Relaxed surfaces of Rb3CsV4F12 (P63/mmc)

Miller indices refer to the conventional cell with roughly a = 6.0 Å, c = 20.6 Å. A slab's termination, or an adsorbate's site, needn't be the most stable one. Unless it was free, the lattice is the bulk crystal's, which may come from another functional.

A (10-14) slab with Cs4F14V4 beyond the crystal's formula (Cs10F86Rb18V28), relaxed in r2SCAN:
142
Lattice="6.0851 0 0 0 29.1202 0 0 0 30.9233" pbc="T T F"
Cs 6.076 3.701 8.353
Cs 6.07 18.615 8.386
F 3.03 3.856 8.476
F 5.887 12.806 8.889
V 6.041 14.589 9.381
F 1.664 20.387 9.583
F 4.386 20.388 9.582
F 1.269 16.135 9.854
F 4.771 16.146 9.863
V 3.024 21.791 9.918
F 1.656 1.922 10.003
F 4.42 1.942 10.014
F 1.513 23.178 10.076
F 4.534 23.179 10.076
V 3.028 3.221 10.258
F 1.192 8.7 10.334
V 6.066 24.52 10.283
F 1.346 26.032 10.591
F 4.701 26.033 10.598
F 1.597 4.584 10.804
F 4.421 4.628 10.811
Rb 6.068 11.104 11.144
F 2.892 10.973 11.236
Rb 3.029 18.496 11.233
Cs 3.031 28.65 11.192
F 6.084 14.327 11.402
V 6.073 16.402 11.448
F 6.069 18.451 11.402
V 2.76 8.884 11.468
Cs 3.033 14.305 11.821
Rb 6.067 21.405 11.81
F 3.024 21.387 11.898
F 6.072 28.614 11.895
F 2.933 6.946 12.04
Rb 6.012 6.859 11.969
V 6.071 26.548 12.03
Rb 6.074 2.474 12.279
F 3.033 2.864 12.267
V 2.996 4.921 12.291
F 6.067 24.477 12.308
Rb 3.02 24.549 12.43
F 4.405 9.307 12.749
F 1.359 16.649 12.979
F 4.704 16.656 12.982
F 1.71 9.306 13.141
V 3.09 10.804 13.282
V 6.077 18.152 13.46
F 1.387 26.925 13.516
F 4.687 26.937 13.532
F 4.473 12.333 13.612
F 1.477 4.977 13.67
F 4.502 5.013 13.701
F 1.702 12.31 13.675
F 1.526 19.498 13.684
F 4.556 19.523 13.696
V 3.024 20.903 13.884
V 0.005 28.416 13.936
F 1.394 0.769 14.344
F 1.598 22.359 14.276
F 4.395 22.404 14.278
F 4.719 0.774 14.379
Rb 0.037 14.588 14.789
F 6.056 7.197 14.925
F 3.07 14.704 14.965
V 6.058 5.119 15.06
Rb 3.042 7.436 15.102
V 3.105 12.64 15.162
F 3.147 10.585 15.348
Cs 6.041 24.95 15.422
F 0.003 3.116 15.461
Rb 3.046 3.116 15.461
Cs 0.053 10.402 15.498
F 0.005 17.675 15.459
Rb 3.048 17.676 15.46
F 2.947 24.766 15.571
V 2.989 22.711 15.756
Rb 3.051 27.917 15.82
V 0.034 1.113 15.861
F 3.026 20.647 15.954
F 0.037 28.155 15.996
Rb 6.057 20.763 16.13
F 1.374 5.457 16.542
F 4.699 5.464 16.578
F 1.7 12.947 16.64
F 4.497 12.992 16.642
V 0.003 6.937 16.985
V 3.072 14.448 17.035
F 1.589 1.219 17.221
F 1.539 15.828 17.224
F 4.57 15.852 17.234
F 4.392 23.042 17.244
F 4.614 1.253 17.251
F 1.621 23.018 17.307
F 1.408 8.415 17.388
F 4.708 8.427 17.404
V 0.019 17.198 17.459
V 3.004 24.547 17.637
F 4.382 26.046 17.778
F 1.391 18.695 17.937
F 4.736 18.701 17.94
F 1.688 26.044 18.17
Rb 3.075 10.802 18.489
V 3.095 1.31 18.63
Rb 0.019 3.759 18.642
F 0.028 10.875 18.611
F 3.061 3.367 18.654
V 0.024 8.804 18.89
F 3.158 28.406 18.881
F 0.023 6.737 19.026
F 3.072 13.963 19.021
Rb 0.08 28.493 18.953
Rb 0.029 13.945 19.109
Cs 3.061 21.046 19.099
F 0.026 16.9 19.517
V 0.022 18.949 19.47
F 0.01 21.024 19.516
V 3.332 26.467 19.451
Cs 3.064 6.702 19.732
Rb 3.066 16.855 19.686
F 3.202 24.378 19.683
Rb 0.025 24.247 19.774
F 1.672 1.603 20.111
F 4.496 1.648 20.116
F 1.394 9.318 20.322
F 4.749 9.319 20.329
V 0.03 10.831 20.637
F 4.901 26.65 20.585
V 3.065 3.01 20.663
F 1.562 12.171 20.843
F 4.583 12.173 20.844
F 1.675 4.29 20.908
F 4.439 4.31 20.919
V 3.071 13.56 21.001
F 1.323 19.205 21.056
F 4.825 19.216 21.065
F 1.709 14.962 21.336
F 4.431 14.964 21.336
V 0.053 20.762 21.538
F 0.206 22.545 22.028
F 3.064 2.374 22.445
Cs 0.025 16.737 22.533
Cs 0.017 2.533 22.568

A (10-14) slab with Cs2F8Rb6 beyond the crystal's formula (Cs8F80Rb24V24), relaxed in r2SCAN:
136
Lattice="6.0851 0 0 0 29.1202 0 0 0 30.8188" pbc="T T F"
F 4.321 8.712 8.303
F 4.131 18.63 8.968
F 2.994 3.685 9.431
Rb 2.997 10.831 9.472
F 5.957 10.849 9.548
V 5.801 8.72 9.572
Rb 6.038 3.816 9.699
F 5.986 6.736 9.69
Cs 2.892 21.066 9.781
Cs 2.948 6.639 9.909
F 5.869 20.967 9.936
F 3.034 13.684 9.986
F 0.018 16.888 10.15
V 5.74 18.813 10.083
Rb 6.05 13.915 10.194
Rb 6.064 28.733 10.516
Rb 2.933 16.712 10.576
Rb 6.038 24.34 10.89
F 1.281 8.997 10.998
F 1.578 1.671 11.12
F 4.458 1.677 11.106
F 4.668 9.076 11.233
V 3.011 3.052 11.308
F 1.235 19.254 11.439
V 0.003 10.522 11.594
F 4.599 19.39 11.677
F 1.623 4.589 11.807
F 4.395 4.591 11.79
F 1.54 11.884 11.807
F 4.608 11.941 11.889
F 1.387 26.46 11.856
F 4.659 26.475 11.881
V 3.044 13.277 11.966
V 6.045 20.811 11.991
F 1.607 14.77 12.328
F 4.428 14.814 12.314
F 1.353 22.312 12.393
F 4.705 22.335 12.45
Rb 6.068 6.955 12.834
F 3.029 6.983 13.145
Rb 3.037 29.007 13.098
F 6.079 28.734 13.178
V 3.021 4.913 13.295
V 6.08 26.645 13.305
F 3.026 2.836 13.424
F 3.018 17.187 13.546
Cs 6.07 17.31 13.48
Cs 6.066 2.773 13.604
F 0.048 9.99 13.594
Rb 3.057 10.042 13.681
F 6.083 24.618 13.727
Rb 3.039 24.891 13.75
V 3.024 15.112 13.795
F 3.032 13.074 14.049
F 0.033 20.518 14.039
V 0.005 22.59 14.009
Rb 3.033 20.283 14.056
Rb 6.083 13.08 14.344
F 4.413 5.247 14.804
F 1.645 5.256 14.811
F 1.402 26.96 14.844
F 4.698 26.958 14.865
V 3.035 6.755 15.215
V 0.01 28.437 15.206
F 1.626 15.471 15.283
F 4.441 15.471 15.266
F 1.523 8.137 15.412
F 4.565 8.137 15.412
F 1.523 22.697 15.411
F 4.566 22.697 15.411
F 1.42 0.803 15.539
F 4.69 0.802 15.556
V 0.011 9.519 15.608
V 3.036 16.957 15.616
F 1.4 11.018 16.012
F 4.718 11.027 16.019
F 1.644 18.433 15.977
F 4.433 18.435 15.956
Rb 3.048 3.194 16.479
F 0.014 3.199 16.774
V 3.042 22.803 16.813
F 3.013 24.875 16.783
Rb 0.013 25.111 16.769
V 0.022 1.161 17.027
Rb 6.073 6.232 17.143
Rb 0.007 20.503 17.075
F 3.049 20.776 17.094
F 2.997 6.283 17.228
Cs 3.065 13.502 17.219
Cs 3.061 28.084 17.343
F 0.028 28.207 17.276
F 0.02 13.438 17.399
V 0.025 11.361 17.528
V 3.051 18.748 17.516
F 3.053 16.659 17.644
F 0.016 9.291 17.678
Rb 0.009 16.388 17.726
Rb 3.062 9.319 17.99
F 1.692 23.082 18.428
F 4.426 23.059 18.372
F 1.438 1.503 18.494
F 4.703 1.459 18.508
V 3.086 24.582 18.832
V 0.002 2.997 18.857
F 4.523 4.333 18.934
F 4.473 18.918 18.939
F 1.505 4.389 19.016
F 1.423 11.685 19.016
F 4.736 11.683 19.033
F 1.659 18.932 18.965
F 4.532 26.004 19.145
V 3.043 5.751 19.229
F 1.811 26.139 19.383
V 0.035 13.222 19.515
F 4.462 7.198 19.59
F 1.468 14.603 19.703
F 4.674 14.597 19.717
F 1.764 7.276 19.824
Rb 3.093 21.053 19.934
Rb 0.112 28.681 20.247
Rb 3.067 16.662 20.307
Rb 3.08 2.358 20.629
V 3.39 26.581 20.739
F 3.027 28.506 20.671
F 0.011 2.589 20.836
Cs 0.097 9.635 20.914
F 3.262 24.427 20.886
Cs 0.153 24.327 21.046
F 3.145 9.538 21.132
Rb 3.092 12.459 21.124
F 3.174 5.425 21.275
V 3.329 7.554 21.251
Rb 0.048 5.442 21.351
F 0.052 12.589 21.391
F 4.999 26.765 21.855
F 4.809 7.561 22.519

A (10-14) slab with F6 beyond the crystal's formula (Cs6F78Rb18V24), relaxed in r2SCAN:
126
Lattice="6.0851 0 0 0 29.1202 0 0 0 27.392" pbc="T T F"
F 3.045 1.672 7.432
F 1.346 23.289 8.23
F 4.741 23.289 8.23
V 3.044 3.277 8.377
V 0.001 24.567 8.38
F 1.442 16.137 8.552
F 4.645 16.137 8.552
F 1.319 26.091 8.636
F 4.769 26.092 8.635
F 1.575 8.786 8.82
F 4.511 8.785 8.82
F 1.704 4.668 9.039
F 4.383 4.669 9.04
Rb 3.043 18.292 9.245
Cs 3.044 28.517 9.232
F 0.001 18.316 9.634
Rb 0.001 11.023 9.699
V 0.001 16.233 9.694
F 3.044 10.97 9.803
Rb 0.001 6.823 9.94
V 3.043 8.912 9.939
Rb 0.001 21.363 9.877
Cs 3.043 14.13 10.015
F 3.044 20.987 10.01
F 0.001 28.775 9.978
F 0.001 14.308 10.088
V 0.001 26.676 10.104
Rb 3.044 24.125 10.219
F 3.044 2.842 10.354
F 0.001 24.616 10.373
F 3.043 6.974 10.488
Rb 0.001 2.705 10.633
V 3.043 4.932 10.562
F 1.305 16.55 11.238
F 4.782 16.55 11.238
F 1.735 9.266 11.473
F 4.352 9.266 11.473
F 1.385 27.084 11.581
F 4.702 27.084 11.581
V 0.001 18.093 11.681
V 3.044 10.801 11.85
F 1.513 4.944 11.95
F 1.53 19.428 11.897
F 4.557 19.428 11.897
V 3.043 20.781 11.942
F 4.573 4.944 11.95
V 0.001 28.536 12.032
F 1.651 12.277 12.19
F 4.437 12.277 12.19
F 1.661 22.288 12.235
F 4.425 22.289 12.235
F 1.374 0.875 12.535
F 4.712 0.875 12.534
Rb 0.001 14.557 13.023
V 0.001 5.12 13.338
F 0.001 7.181 13.327
F 3.044 14.695 13.386
Cs 0.001 24.993 13.406
Rb 3.044 7.435 13.49
F 3.043 24.761 13.484
F 0 3.119 13.7
Rb 3.043 3.119 13.699
V 3.044 12.659 13.678
F 0.001 17.679 13.696
Rb 3.043 17.683 13.701
V 3.043 22.701 13.713
F 3.044 10.599 13.908
Rb 3.043 27.924 13.904
Cs 0.001 10.367 13.987
F 3.043 20.666 14.005
V 0 1.117 14.058
F 0.001 28.177 14.067
Rb 0.001 20.803 14.368
F 1.375 5.364 14.862
F 4.712 5.364 14.862
F 1.662 13.071 15.156
F 4.426 13.071 15.156
F 1.65 23.082 15.201
F 4.436 23.082 15.201
F 1.512 1.292 15.447
F 4.573 1.291 15.446
V 0.001 6.824 15.363
V 3.044 14.578 15.45
F 1.531 15.93 15.495
F 4.557 15.93 15.495
V 3.043 24.558 15.542
V 0.001 17.265 15.71
F 1.385 8.276 15.812
F 4.702 8.276 15.812
F 1.735 26.092 15.92
F 4.352 26.092 15.92
F 1.305 18.808 16.152
F 4.782 18.808 16.151
V 3.043 1.305 16.834
Rb 0.001 3.533 16.763
F 3.043 28.383 16.909
F 3.043 3.394 17.04
F 0.001 10.744 17.019
Rb 3.044 11.235 17.174
V 0.001 8.684 17.289
F 0.001 21.051 17.301
F 0.001 6.585 17.416
F 3.044 14.372 17.381
Cs 3.043 21.23 17.377
Rb 0.001 13.995 17.513
V 3.043 26.444 17.455
Rb 0.001 28.535 17.458
F 3.043 24.386 17.589
V 0.001 19.126 17.695
Rb 0.001 24.333 17.693
F 0.001 17.042 17.757
Cs 3.044 6.843 18.163
Rb 3.043 17.065 18.152
F 1.704 1.569 18.357
F 4.382 1.569 18.357
F 1.575 26.569 18.574
F 4.511 26.569 18.574
F 1.319 9.268 18.757
F 4.768 9.268 18.757
F 1.442 19.222 18.838
F 4.645 19.222 18.838
V 3.043 2.961 19.017
V 0.001 10.793 19.013
F 1.346 12.071 19.162
F 4.741 12.07 19.162
F 3.044 4.567 19.962

A (10-14) slab with Cs2F10Rb6 beyond the crystal's formula (Cs8F82Rb24V24), relaxed in r2SCAN:
138
Lattice="6.0851 0 0 0 29.1202 0 0 0 30.8188" pbc="T T F"
F 4.329 8.721 8.323
F 4.215 18.621 8.907
F 2.989 3.708 9.436
Rb 3.005 10.872 9.468
V 5.804 8.734 9.59
F 5.966 10.845 9.559
Rb 6.035 3.826 9.673
F 5.983 6.751 9.718
Cs 2.917 21.304 9.809
Cs 2.946 6.67 9.927
F 5.887 20.913 9.947
F 3.048 13.658 10.009
V 5.754 18.814 10.062
Rb 6.055 14.025 10.203
F 0.004 16.879 10.192
F 3.263 23.953 10.276
Rb 6.052 28.714 10.453
Rb 5.925 24.227 10.648
Rb 2.935 16.897 10.664
F 4.443 1.702 11.046
F 1.284 9.01 11.005
F 1.572 1.7 11.058
V 3.004 3.042 11.277
F 4.676 9.085 11.25
F 1.244 19.203 11.413
V 0.01 10.539 11.607
F 4.63 19.284 11.686
F 1.628 4.566 11.791
F 4.382 4.566 11.772
F 1.552 11.888 11.824
F 1.326 26.596 11.82
F 4.614 11.947 11.906
F 4.665 26.635 11.865
V 3.052 13.287 11.981
V 6.051 20.745 12.004
F 4.432 14.812 12.342
F 1.626 14.774 12.351
F 1.327 22.244 12.438
F 4.704 22.214 12.54
Rb 6.068 6.962 12.845
Rb 3.003 24.585 12.932
Rb 3.026 28.836 13.048
F 3.03 6.975 13.14
F 6.076 28.721 13.144
V 6.061 26.631 13.241
V 3.019 4.907 13.285
F 3.019 2.828 13.364
Cs 6.061 2.73 13.584
F 0.055 9.993 13.603
F 3.03 17.196 13.596
Cs 0 17.402 13.571
F 6.052 24.603 13.596
Rb 3.064 10.072 13.694
V 3.035 15.128 13.821
F 0.059 20.493 14.048
V 0.01 22.564 14.032
F 3.039 13.083 14.061
Rb 3.05 20.356 14.149
Rb 0.005 13.136 14.35
F 1.361 26.932 14.748
F 4.408 5.243 14.789
F 1.647 5.256 14.796
F 4.718 26.947 14.779
V 3.036 6.752 15.209
V 0.007 28.426 15.167
F 1.643 15.476 15.313
F 4.45 15.477 15.294
F 1.525 8.136 15.411
F 4.568 8.135 15.411
F 1.557 22.716 15.383
F 4.6 22.674 15.448
F 1.414 0.794 15.511
F 4.693 0.795 15.53
V 0.014 9.52 15.613
V 3.049 16.965 15.658
F 1.402 11.016 16.027
F 4.725 11.028 16.034
F 1.683 18.445 16.065
F 4.411 18.457 16.06
Rb 3.047 3.135 16.473
Rb 6.083 25.035 16.681
F 0.014 3.189 16.762
V 3.048 22.827 16.799
F 3.041 24.899 16.779
V 0.02 1.144 17.003
Rb 6.071 6.2 17.128
F 2.995 6.28 17.22
Cs 3.072 13.54 17.24
F 3.028 20.788 17.235
F 0.024 28.196 17.23
Cs 3.054 27.99 17.255
V 0.029 11.363 17.538
F 0.029 13.442 17.46
V 3.047 18.758 17.585
F 0.019 9.295 17.683
F 3.069 16.669 17.681
Rb 0.015 16.555 17.777
Rb 0.006 20.806 17.9
Rb 3.065 9.309 17.978
F 4.394 23.141 18.348
F 1.683 23.19 18.334
F 1.426 1.499 18.474
F 4.705 1.459 18.48
V 6.083 2.985 18.841
V 3.067 24.649 18.825
F 4.52 4.325 18.914
F 1.497 4.385 18.999
F 1.418 11.704 19.034
F 1.666 18.749 18.976
F 4.413 18.795 18.992
F 4.749 11.703 19.05
V 3.04 5.733 19.216
F 4.497 26.099 19.154
F 1.796 26.201 19.401
V 0.042 13.227 19.546
F 4.459 7.187 19.574
F 1.766 7.262 19.818
F 1.476 14.567 19.766
F 4.69 14.569 19.778
Rb 2.975 21.154 20.18
Rb 0.105 28.501 20.163
Rb 3.071 16.675 20.373
Rb 3.079 2.251 20.621
F 0.288 21.427 20.553
F 3.032 28.522 20.63
F 0 2.615 20.813
V 3.363 26.587 20.765
Cs 0.102 9.6 20.897
F 3.212 24.489 20.885
Cs 0.105 24.096 21.007
F 3.151 9.52 21.107
V 3.33 7.537 21.234
Rb 3.099 12.444 21.151
F 3.169 5.425 21.264
Rb 0.044 5.4 21.355
F 0.056 12.561 21.387
F 4.896 26.786 21.924
F 4.804 7.549 22.502

A (10-14) slab with Cs2F6Rb6 beyond the crystal's formula (Cs8F78Rb24V24), relaxed in r2SCAN:
134
Lattice="6.0851 0 0 0 29.1202 0 0 0 29.7621" pbc="T T F"
F 1.091 0.965 8.427
F 0.001 15.143 8.937
V 3.031 20.16 8.947
F 3.019 22.293 8.993
Rb 6.063 22.346 8.97
Cs 5.929 3.4 9.241
Rb 3.043 15.258 9.194
F 3.033 18.192 9.31
F 2.822 3.296 9.406
V 2.696 1.145 9.548
Cs 6.076 18.061 9.467
F 6.038 25.131 9.453
F 3.052 28.337 9.625
Rb 3.002 25.382 9.655
Rb 3.048 11.054 9.996
Rb 5.969 28.189 10.057
Rb 2.996 6.671 10.357
F 1.653 20.492 10.525
F 4.397 20.497 10.525
F 1.449 13.117 10.604
F 4.65 13.113 10.606
V 0.004 14.491 10.81
F 4.274 1.582 10.909
V 3.022 21.957 11.038
F 1.552 1.711 11.146
F 4.439 8.782 11.34
F 1.388 16.031 11.303
F 4.699 16.028 11.305
F 4.533 23.347 11.31
F 1.51 23.356 11.299
F 1.623 8.807 11.365
V 6.057 24.724 11.434
V 2.995 3.137 11.46
F 4.637 26.226 11.799
F 1.371 26.25 11.772
F 4.39 4.635 11.865
F 1.656 4.66 11.923
Rb 3.038 18.404 12.3
Rb 0.012 11.318 12.575
F 6.081 18.417 12.633
F 3.052 11.055 12.662
V 3.046 8.967 12.787
V 0.002 16.347 12.801
F 0.007 14.27 12.928
F 3.033 21.411 13.039
F 6.054 28.634 13.012
Cs 3.02 28.764 12.952
Cs 3.049 14.206 13.093
Rb 6.078 21.479 13.141
F 3.04 6.939 13.202
Rb 0.002 7.208 13.219
V 6.06 26.56 13.261
Rb 6.069 2.613 13.524
F 3.068 2.84 13.509
V 3.043 4.912 13.481
F 6.072 24.521 13.512
Rb 3.024 24.53 13.799
F 1.663 9.277 14.347
F 4.453 9.275 14.328
F 1.389 16.691 14.308
F 4.709 16.689 14.316
V 3.062 10.752 14.688
V 0.007 18.198 14.706
F 1.392 26.919 14.727
F 4.661 26.919 14.746
F 1.519 5.019 14.883
F 4.562 5.016 14.883
F 1.528 19.577 14.88
F 4.57 19.581 14.886
F 1.656 12.237 15.04
F 4.474 12.236 15.024
V 3.045 20.961 15.062
V 6.072 28.403 15.082
F 1.383 0.761 15.421
F 4.678 0.757 15.445
F 1.659 22.465 15.458
F 4.424 22.471 15.456
Rb 0.023 14.627 15.969
Rb 3.056 7.42 16.244
V 6.08 5.122 16.286
F 6.052 7.194 16.26
F 3.062 14.636 16.254
V 3.073 12.598 16.507
Rb 3.045 2.829 16.55
F 0 3.095 16.565
Rb 3.059 17.68 16.627
F 0.024 17.749 16.729
Cs 6.081 24.95 16.676
Cs 0.028 10.39 16.818
F 3.078 10.525 16.76
F 3.037 24.887 16.841
V 0.002 1.068 16.983
V 3.042 22.811 16.968
F 3.047 20.74 17.135
F 0.003 28.1 17.108
Rb 3.036 27.839 17.195
Rb 0.004 20.754 17.469
F 1.382 5.371 17.843
F 4.733 5.4 17.903
F 1.676 12.912 17.993
F 4.498 12.934 17.966
V 0.045 6.896 18.308
V 3.078 14.436 18.332
F 1.426 1.231 18.403
F 4.696 1.25 18.432
F 1.54 15.803 18.471
F 4.602 15.812 18.455
F 1.656 23.126 18.465
F 4.43 23.128 18.465
F 1.497 8.312 18.619
V 0.028 17.202 18.73
F 4.86 8.454 18.866
V 3.041 24.665 18.959
F 4.738 18.664 19.237
F 1.596 26.04 19.166
F 4.48 26.044 19.162
F 1.396 18.664 19.251
Rb 0.052 3.365 19.411
Rb 3.175 10.982 19.717
Rb 6.081 28.102 19.774
F 0.005 10.821 20.142
Rb 0.047 13.777 20.112
V 0.361 8.894 20.215
F 3.1 14.027 20.313
Cs 3.054 21.096 20.303
F 0.229 6.74 20.361
Cs 3.205 6.631 20.533
F 0.014 20.966 20.461
Rb 0.002 23.899 20.575
Rb 3.072 16.811 20.798
F 0.021 16.865 20.775
V 0.01 18.997 20.823
F 3.043 24.014 20.833
F 1.975 9.078 21.324

A (10-14) slab with Cs2F10Rb6V2 beyond the crystal's formula (Cs8F82Rb24V26), relaxed in r2SCAN:
140
Lattice="6.0851 0 0 0 29.1202 0 0 0 30.8188" pbc="T T F"
F 4.295 8.847 8.317
F 4.138 18.578 9.045
V 3.005 1.422 9.242
F 2.99 3.566 9.277
Rb 6.033 3.949 9.489
Rb 2.996 10.956 9.516
F 5.985 6.837 9.608
V 5.798 8.827 9.56
F 5.955 10.951 9.597
F 3.023 28.633 9.725
Cs 2.944 6.764 9.858
Cs 2.903 20.989 9.877
F 5.881 20.904 9.996
F 3.04 13.758 10.117
Rb 6.055 28.525 10.138
F 0.044 16.829 10.208
V 5.754 18.742 10.155
Rb 6.055 13.965 10.313
Rb 2.935 16.708 10.723
F 1.62 1.772 10.836
F 4.394 1.78 10.828
Rb 6.035 24.169 10.825
F 1.284 9.062 10.983
F 4.672 9.134 11.233
V 3.004 3.22 11.296
F 1.248 19.176 11.515
V 0.008 10.573 11.635
F 1.613 4.717 11.741
F 4.399 4.72 11.719
F 4.603 19.309 11.746
F 1.393 26.217 11.768
F 4.642 26.232 11.786
F 1.55 11.921 11.889
F 4.615 11.979 11.979
V 3.049 13.316 12.092
V 6.05 20.73 12.05
F 1.362 22.232 12.416
F 1.61 14.796 12.481
F 4.432 14.845 12.467
F 4.694 22.247 12.466
Rb 3.022 28.561 12.523
Rb 6.069 7.02 12.818
F 6.072 28.632 12.917
F 3.031 7.076 13.124
V 3.021 5.015 13.245
V 6.072 26.544 13.169
F 3.019 2.951 13.361
Cs 6.061 2.74 13.456
F 0.057 9.997 13.621
Rb 3.066 10.084 13.724
Cs 6.074 17.3 13.692
F 6.071 24.547 13.702
Rb 3.031 24.781 13.688
F 3.021 17.2 13.756
V 3.027 15.126 13.958
V -0.001 22.539 14.016
Rb 3.036 20.218 14.15
F 0.035 20.466 14.101
F 3.037 13.08 14.171
Rb 0.001 13.122 14.469
F 4.423 5.279 14.741
F 1.401 26.937 14.673
F 4.682 26.941 14.693
F 1.638 5.295 14.752
V 0.004 28.426 14.978
V 3.041 6.772 15.188
F 1.395 0.802 15.349
F 4.707 0.804 15.371
F 1.534 8.138 15.41
F 4.576 8.13 15.401
F 4.423 15.465 15.441
F 1.516 22.696 15.408
F 4.558 22.69 15.403
F 1.65 15.462 15.459
V 0.017 9.496 15.622
V 3.038 16.961 15.833
F 1.413 10.979 16.061
F 4.712 10.984 16.067
F 1.637 18.446 16.137
F 4.441 18.449 16.118
Rb 3.048 3.146 16.343
F 0.014 3.187 16.639
F 3.008 24.921 16.71
Rb 0.004 25.168 16.662
V 3.037 22.848 16.795
V 0.02 1.141 16.852
Rb 6.076 6.185 17.089
Rb 0.005 20.605 17.125
F 3.045 20.84 17.11
Cs 3.056 28.086 17.118
F 0.023 28.187 17.054
F 3.001 6.27 17.189
F 0.028 13.317 17.45
Cs 3.069 13.527 17.357
V 0.027 11.253 17.566
V 3.05 18.842 17.641
F 0.02 9.191 17.687
F 3.055 16.755 17.893
Rb 3.065 9.248 17.994
F 4.703 1.425 18.344
F 1.439 1.469 18.329
Rb 0.019 16.824 18.29
F 4.432 23.137 18.342
F 1.679 23.159 18.398
V 0.003 2.951 18.718
F 4.526 4.291 18.835
V 3.08 24.657 18.761
F 1.506 4.343 18.919
F 1.643 19.17 19.042
F 4.479 19.152 19.025
F 4.731 11.546 19.088
F 1.431 11.551 19.073
F 4.528 26.077 19.063
V 3.045 5.694 19.175
F 1.798 26.211 19.297
V 0.039 13.047 19.516
F 4.462 7.136 19.578
F 1.765 7.203 19.825
F 1.425 14.489 19.983
F 4.737 14.493 19.975
Rb 3.089 21.218 19.988
Rb 0.113 28.678 20.088
Rb 3.08 2.302 20.499
F 3.002 28.558 20.602
F 0.012 2.51 20.693
Rb 3.059 16.864 20.673
V 3.378 26.644 20.655
F 3.25 24.482 20.814
Cs 0.143 24.397 20.937
Cs 0.101 9.503 20.955
F 0.065 16.754 21.086
F 3.179 5.315 21.213
F 3.148 9.43 21.2
Rb 0.053 5.312 21.293
V 3.333 7.44 21.252
Rb 3.098 12.319 21.323
F 0.035 12.702 21.534
V 0.017 14.845 21.569
F 4.994 26.81 21.764
F 4.837 7.419 22.495

A (10-14) slab with Cs2F6Rb6 beyond the crystal's formula (Cs8F78Rb24V24, net moment 0.2 μB), relaxed in r2SCAN:
134
Lattice="6.0851 0 0 0 29.1202 0 0 0 30.8188" pbc="T T F"
F 4.344 8.746 8.3
F 2.999 3.702 9.404
Rb 3.029 10.854 9.482
V 5.826 8.747 9.568
F 5.985 10.879 9.553
Rb 6.044 3.844 9.697
F 6.006 6.764 9.672
Cs 2.967 6.654 9.904
V 0.226 18.882 9.941
F 3.105 13.732 10.005
F 0.1 21.063 9.955
Cs 3.112 21.214 9.978
Rb 0.019 13.929 10.206
F 6.003 16.96 10.159
Rb 6.063 28.772 10.51
Rb 3.124 16.734 10.684
Rb 0.03 24.284 10.924
F 1.307 9.021 10.994
F 1.573 1.676 11.11
F 4.46 1.68 11.1
F 4.695 9.102 11.23
V 3.012 3.075 11.298
F 4.749 19.311 11.489
F 1.425 19.358 11.55
V 0.032 10.545 11.598
F 1.62 4.619 11.796
F 4.404 4.62 11.782
F 1.568 11.917 11.801
F 1.407 26.414 11.829
F 4.691 26.389 11.822
F 4.638 11.959 11.902
V 3.082 13.297 11.98
V 0.009 20.791 12.002
F 1.661 14.813 12.321
F 4.481 14.819 12.355
F 1.385 22.299 12.446
F 4.716 22.3 12.43
Rb 6.075 6.97 12.833
F 3.036 6.998 13.136
F 6.072 28.705 13.144
Rb 3.029 29.077 13.11
V 3.022 4.927 13.282
V 0.001 26.616 13.272
F 3.021 2.85 13.428
Cs 0.008 17.327 13.494
Cs 6.063 2.797 13.585
F 0.068 10.009 13.596
F 3.052 17.197 13.566
Rb 3.07 10.052 13.691
F 0.009 24.591 13.719
V 3.054 15.119 13.819
Rb 3.045 24.891 13.786
F 6.075 20.492 14.049
V 0.003 22.566 14.028
F 3.046 13.082 14.059
Rb 3.051 20.262 14.109
Rb 0.02 13.085 14.375
F 1.639 5.266 14.795
F 4.41 5.254 14.797
F 4.695 26.942 14.821
F 1.388 26.95 14.822
V 3.031 6.761 15.206
V 6.079 28.426 15.172
F 1.64 15.476 15.288
F 4.461 15.477 15.294
F 1.52 8.142 15.404
F 4.565 8.142 15.405
F 1.529 22.681 15.415
F 4.565 22.682 15.418
F 1.401 0.791 15.514
F 4.668 0.788 15.507
V 0.012 9.524 15.609
V 3.05 16.958 15.64
F 1.403 11.019 16.021
F 4.719 11.032 16.02
F 1.654 18.436 15.976
F 4.444 18.437 15.982
Rb 3.022 3.205 16.457
F 6.081 3.193 16.742
V 3.045 22.801 16.827
F 3.057 24.876 16.777
Rb 6.075 25.131 16.804
V 6.073 1.156 16.985
Rb 6.058 6.242 17.139
Rb 0.001 20.493 17.128
F 3.04 20.775 17.112
F 2.973 6.275 17.216
Cs 3.067 13.502 17.246
F 6.077 28.199 17.241
Cs 3.036 28.067 17.346
F 0.023 13.434 17.401
V 0.022 11.357 17.536
V 3.045 18.745 17.532
F 0.009 9.286 17.677
F 3.052 16.658 17.664
Rb 0.015 16.376 17.771
Rb 3.055 9.321 18
F 4.646 1.464 18.443
F 1.666 23.076 18.393
F 4.41 23.079 18.413
F 1.381 1.47 18.477
V 6.045 2.983 18.824
V 3.034 24.594 18.837
F 4.489 4.322 18.9
F 1.474 4.363 19.003
F 1.421 11.67 19.023
F 4.728 11.669 19.037
F 1.629 18.912 18.953
F 4.448 18.927 18.964
V 3.01 5.734 19.213
F 1.612 26.035 19.244
F 4.384 26.083 19.305
V 0.033 13.21 19.524
F 4.432 7.178 19.576
F 1.472 14.595 19.712
F 4.672 14.593 19.722
F 1.733 7.255 19.817
Rb 3.017 21.035 19.981
Rb 6 28.653 20.132
Rb 3.067 16.655 20.34
Rb 3.023 2.334 20.608
F 3.121 28.478 20.6
F 6.02 2.553 20.797
Cs 0.078 9.625 20.921
Cs 6.01 24.174 20.949
F 2.935 24.394 20.882
V 2.805 26.553 20.852
F 3.128 9.513 21.121
Rb 3.086 12.453 21.135
V 3.303 7.529 21.24
Rb 0.015 5.415 21.339
F 3.143 5.398 21.257
F 0.046 12.571 21.402
F 4.785 7.531 22.505
